Relaxed structures: Fm-3m AgCl(100) on Aem2 Bi2TeO5(100)

3 cells of AgCl(100) on 1 of Bi2TeO5(100), with [001] along [001]; the film is strained by −0.1% and −0.4% in the plane and +0.5% along its normal. The learned potential PET-MAD placed the film on the substrate, for up to three pairs of terminations. DFT then relaxed up to 6 Å on each side of the interface, with the rest of the substrate held and the rest of the film rigid, and the same atoms of each slab alone.

The interface (24 Ag, 16 Bi, 24 Cl, 40 O and 8 Te atoms), relaxed in r2SCAN+rVV10:
112
Lattice="5.4944 0 0 2.7472 8.2197 0 0 0 57.6" pbc="T T F"
O 1.599 2.393 7.155
O 7.108 5.812 7.157
Bi 5.737 4.11 7.738
Te 2.977 6.899 7.85
Te 2.973 1.324 7.852
O 4.063 2.601 8.693
O 4.079 5.635 8.696
O 2.122 0.672 9.383
O 7.615 7.555 9.377
O 6.392 4.103 9.676
Bi 2.832 4.109 10.715
Bi 5.724 1.394 10.84
Bi 5.724 6.827 10.841
O 1.771 2.643 11.892
O 7.265 5.577 11.892
O 1.351 0 12.102
O 4.098 0 12.102
O 4.518 2.643 12.311
O 4.518 5.577 12.311
Bi 2.979 1.397 13.364
Bi 2.979 6.823 13.364
Bi 5.573 4.11 13.49
O 3.633 4.11 14.511
O 4.872 0.735 14.833
O 4.872 7.485 14.833
O 1.323 2.611 15.513
O 6.817 5.608 15.513
Te 5.772 1.31 16.357
Bi 2.903 4.11 16.44
Te 5.772 6.91 16.357
O 4.426 2.386 17.105
O 4.426 5.833 17.105
O 1.679 2.386 18.619
O 7.174 5.833 18.619
Bi 5.65 4.11 19.285
Te 3.025 1.31 19.367
Te 3.025 6.91 19.367
O 4.07 2.611 20.211
O 4.07 5.608 20.211
O 2.125 0.735 20.891
O 7.62 7.485 20.891
O 6.38 4.11 21.213
Bi 2.825 4.11 22.234
Bi 5.727 1.397 22.36
Bi 5.727 6.823 22.36
O 1.771 2.643 23.413
O 7.265 5.577 23.413
O 1.351 0 23.623
O 4.098 0 23.623
O 4.433 5.493 23.71
O 4.501 2.657 23.824
Bi 2.956 6.83 24.831
Bi 3.015 1.466 24.854
Bi 5.49 4.2 25.048
O 3.563 3.965 26.02
O 5.368 6.591 26.001
O 5.08 0.807 26.182
O 1.275 2.741 27.218
O 2.151 6.227 27.657
Te 5.771 1.29 27.847
Te 5.858 6.769 27.802
Bi 3.075 4.072 28.032
O 4.237 2.127 28.547
O 5.16 5.153 28.46
Ag 6.093 4.784 30.769
Cl 1.167 2.121 30.89
Cl 6.416 7.582 30.932
Ag 3.906 2.168 30.958
Ag 3.674 7.635 31.072
Cl 3.387 4.988 31.153
Cl 3.727 2.115 33.679
Ag 0.992 2.211 33.69
Cl 6.26 4.891 33.692
Ag 6.427 7.597 33.685
Ag 3.505 4.894 33.804
Cl 3.673 7.708 33.782
Cl 0.91 2.167 36.478
Ag 3.657 2.167 36.478
Cl 3.657 4.907 36.478
Ag 6.404 4.907 36.478
Ag 3.657 7.647 36.478
Cl 6.404 7.647 36.478
Ag 0.91 2.167 39.242
Cl 3.657 2.167 39.242
Ag 3.657 4.907 39.242
Cl 6.404 4.907 39.242
Cl 3.657 7.647 39.242
Ag 6.404 7.647 39.242
Cl 0.91 2.167 42.006
Ag 3.657 2.167 42.006
Cl 3.657 4.907 42.006
Ag 6.404 4.907 42.006
Ag 3.657 7.647 42.006
Cl 6.404 7.647 42.006
Ag 0.91 2.167 44.769
Cl 3.657 2.167 44.769
Ag 3.657 4.907 44.769
Cl 6.404 4.907 44.769
Cl 3.657 7.647 44.769
Ag 6.404 7.647 44.769
Cl 0.944 2.192 47.493
Cl 3.691 4.932 47.493
Cl 6.438 7.672 47.493
Ag 3.688 2.19 47.63
Ag 6.436 4.93 47.63
Ag 3.688 7.67 47.63
Ag 0.933 2.187 50.196
Ag 3.68 4.927 50.196
Ag 6.427 7.667 50.196
Cl 3.681 2.193 50.414
Cl 6.428 4.933 50.414
Cl 3.681 7.673 50.414

The strained slab of Fm-3m AgCl(100) alone (24 Ag and 24 Cl atoms), relaxed in r2SCAN+rVV10:
48
Lattice="5.4944 0 0 2.7472 8.2197 0 0 0 33.6" pbc="T T F"
Cl 1.459 1.601 7.025
Cl 4.231 4.34 7.002
Cl 6.967 7.083 7.009
Ag 4.259 1.531 7.382
Ag 1.561 4.275 7.394
Ag 4.288 7.002 7.404
Ag 0.924 2.159 9.708
Ag 3.679 4.898 9.701
Ag 6.399 7.646 9.69
Cl 3.696 2.15 9.964
Cl 6.443 4.889 9.961
Cl 3.678 7.62 9.967
Cl 0.939 2.136 12.662
Ag 3.687 2.136 12.662
Cl 3.687 4.876 12.662
Ag 6.434 4.876 12.662
Ag 3.687 7.616 12.662
Cl 6.434 7.616 12.662
Ag 0.939 2.136 15.426
Cl 3.687 2.136 15.426
Ag 3.687 4.876 15.426
Cl 6.434 4.876 15.426
Cl 3.687 7.616 15.426
Ag 6.434 7.616 15.426
Cl 0.939 2.136 18.19
Ag 3.687 2.136 18.19
Cl 3.687 4.876 18.19
Ag 6.434 4.876 18.19
Ag 3.687 7.616 18.19
Cl 6.434 7.616 18.19
Ag 0.939 2.136 20.953
Cl 3.687 2.136 20.953
Ag 3.687 4.876 20.953
Cl 6.434 4.876 20.953
Cl 3.687 7.616 20.953
Ag 6.434 7.616 20.953
Cl 0.973 2.161 23.677
Cl 3.72 4.901 23.677
Cl 6.468 7.641 23.677
Ag 3.718 2.159 23.814
Ag 6.465 4.899 23.814
Ag 3.718 7.639 23.814
Ag 0.962 2.156 26.38
Ag 3.709 4.896 26.38
Ag 6.457 7.636 26.38
Cl 3.711 2.162 26.598
Cl 6.458 4.902 26.598
Cl 3.711 7.641 26.598
